Relaxed surfaces of Mn5SiB2 (I4/mcm)

Miller indices refer to the conventional cell with roughly a = 5.6 Å, c = 10.3 Å. A slab's termination, or an adsorbate's site, needn't be the most stable one. Unless it was free, the lattice is the bulk crystal's, which may come from another functional.

A (001) slab (8 B, 20 Mn and 4 Si atoms, net moment 38.3 μB), relaxed in RPBE:
32
Lattice="5.6088 0 0 0 5.6088 0 0 0 24.6727" pbc="T T F"
Si 0 0 7.148
Mn 1.824 0.995 8.322
Mn 4.614 1.824 8.322
Mn 0.995 3.785 8.322
Mn 3.785 4.614 8.322
Mn 0 0 9.747
B 3.46 0.666 9.723
B 0.666 2.149 9.723
B 4.943 3.46 9.723
B 2.149 4.943 9.723
Mn 2.804 2.804 9.753
Mn 1.848 0.945 11.144
Mn 4.663 1.848 11.144
Mn 0.945 3.76 11.144
Mn 3.76 4.663 11.144
Si 0 0 12.348
Si 2.804 2.804 12.324
Mn 3.75 0.956 13.529
Mn 0.956 1.859 13.529
Mn 4.653 3.75 13.529
Mn 1.859 4.653 13.529
Mn 0 0 14.92
B 2.138 0.656 14.949
B 4.953 2.138 14.949
Mn 2.804 2.804 14.926
B 0.656 3.47 14.949
B 3.47 4.953 14.949
Mn 3.799 0.98 16.351
Mn 0.98 1.809 16.351
Mn 4.629 3.799 16.351
Mn 1.809 4.629 16.351
Si 2.804 2.804 17.525

A (001) slab with H added as an adsorbate (16 B, 1 H, 40 Mn and 8 Si atoms, net moment 76.7 μB), relaxed in RPBE with the first 34 atoms held:
65
Lattice="5.6088 5.6088 0 -5.6088 5.6088 0 0 0 24.6727" pbc="T T F"
Si 0 0 5.898
Si 0 5.609 5.898
Mn -0.995 1.824 7.072
Mn 0.995 3.785 7.072
Mn -1.824 4.614 7.072
Mn 3.785 4.614 7.072
Mn -3.785 6.604 7.072
Mn 1.824 6.604 7.072
Mn -0.995 7.433 7.072
Mn 0.995 9.393 7.072
Mn 0 0 8.497
B 0.666 2.149 8.473
Mn -2.804 2.804 8.503
Mn 2.804 2.804 8.503
B -0.666 3.46 8.473
B -3.46 4.943 8.473
B 2.149 4.943 8.473
Mn 0 5.609 8.497
B -2.149 6.275 8.473
B 3.46 6.275 8.473
B 0.666 7.757 8.473
B -0.666 9.069 8.473
Mn -0.945 1.848 9.894
Mn 0.945 3.76 9.894
Mn -1.848 4.663 9.894
Mn 3.76 4.663 9.894
Mn -3.76 6.554 9.894
Mn 1.848 6.554 9.894
Mn -0.945 7.457 9.894
Mn 0.945 9.369 9.894
Si 0 0 11.098
Si -2.804 2.804 11.074
Si 2.804 2.804 11.074
Si 0 5.609 11.098
Mn 0.955 1.856 12.277
Mn -0.96 3.752 12.277
Mn 1.856 4.648 12.277
Mn -3.753 4.654 12.277
Mn -1.856 6.569 12.277
Mn 3.753 6.564 12.277
Mn 0.96 7.465 12.277
Mn -0.955 9.362 12.277
Mn 0 0 13.706
B -0.658 2.149 13.692
Mn -2.804 2.804 13.677
Mn 2.805 2.804 13.676
B 0.653 3.47 13.699
B -2.138 4.956 13.699
B 3.46 4.95 13.692
Mn 0 5.609 13.668
B -3.46 6.267 13.692
B 2.138 6.261 13.699
B -0.652 7.747 13.699
B 0.658 9.068 13.693
Mn 0.991 1.824 15.092
Mn -0.981 3.804 15.108
Mn -3.785 4.618 15.092
Mn 1.804 4.628 15.109
Mn -1.804 6.589 15.108
Mn 3.785 6.599 15.092
Mn 0.981 7.413 15.109
Mn -0.99 9.394 15.093
H 0 0.001 15.465
Si -2.804 2.804 16.273
Si 2.804 2.804 16.273

A (001) slab with S added as an adsorbate (16 B, 40 Mn, 1 S and 8 Si atoms, net moment 75.8 μB), relaxed in RPBE with the first 34 atoms held:
65
Lattice="5.6088 5.6088 0 -5.6088 5.6088 0 0 0 24.6727" pbc="T T F"
Si 0 0 5.898
Si 0 5.609 5.898
Mn -0.995 1.824 7.072
Mn 0.995 3.785 7.072
Mn -1.824 4.614 7.072
Mn 3.785 4.614 7.072
Mn -3.785 6.604 7.072
Mn 1.824 6.604 7.072
Mn -0.995 7.433 7.072
Mn 0.995 9.393 7.072
Mn 0 0 8.497
B 0.666 2.149 8.473
Mn -2.804 2.804 8.503
Mn 2.804 2.804 8.503
B -0.666 3.46 8.473
B -3.46 4.943 8.473
B 2.149 4.943 8.473
Mn 0 5.609 8.497
B -2.149 6.275 8.473
B 3.46 6.275 8.473
B 0.666 7.757 8.473
B -0.666 9.069 8.473
Mn -0.945 1.848 9.894
Mn 0.945 3.76 9.894
Mn -1.848 4.663 9.894
Mn 3.76 4.663 9.894
Mn -3.76 6.554 9.894
Mn 1.848 6.554 9.894
Mn -0.945 7.457 9.894
Mn 0.945 9.369 9.894
Si 0 0 11.098
Si -2.804 2.804 11.074
Si 2.804 2.804 11.074
Si 0 5.609 11.098
Mn 0.96 1.853 12.286
Mn -0.948 3.743 12.262
Mn -3.756 4.649 12.286
Mn 1.865 4.661 12.262
Mn -1.865 6.557 12.262
Mn 3.756 6.569 12.286
Mn 0.948 7.474 12.262
Mn -0.96 9.364 12.286
Mn 0 0 13.677
B -0.656 2.15 13.713
Mn -2.804 2.804 13.679
Mn 2.804 2.804 13.679
B 0.659 3.46 13.694
B -2.149 4.949 13.694
B 3.459 4.953 13.713
Mn 0 5.609 13.651
B -3.459 6.265 13.713
B 2.149 6.268 13.694
B -0.659 7.758 13.694
B 0.656 9.067 13.713
Mn 0.978 1.804 15.11
Mn -0.987 3.822 15.105
Mn -3.805 4.631 15.11
Mn 1.787 4.622 15.105
Mn -1.787 6.595 15.105
Mn 3.805 6.586 15.11
Mn 0.987 7.396 15.105
Mn -0.978 9.414 15.11
Si -2.804 2.804 16.25
Si 2.804 2.804 16.25
S 0 5.609 16.268
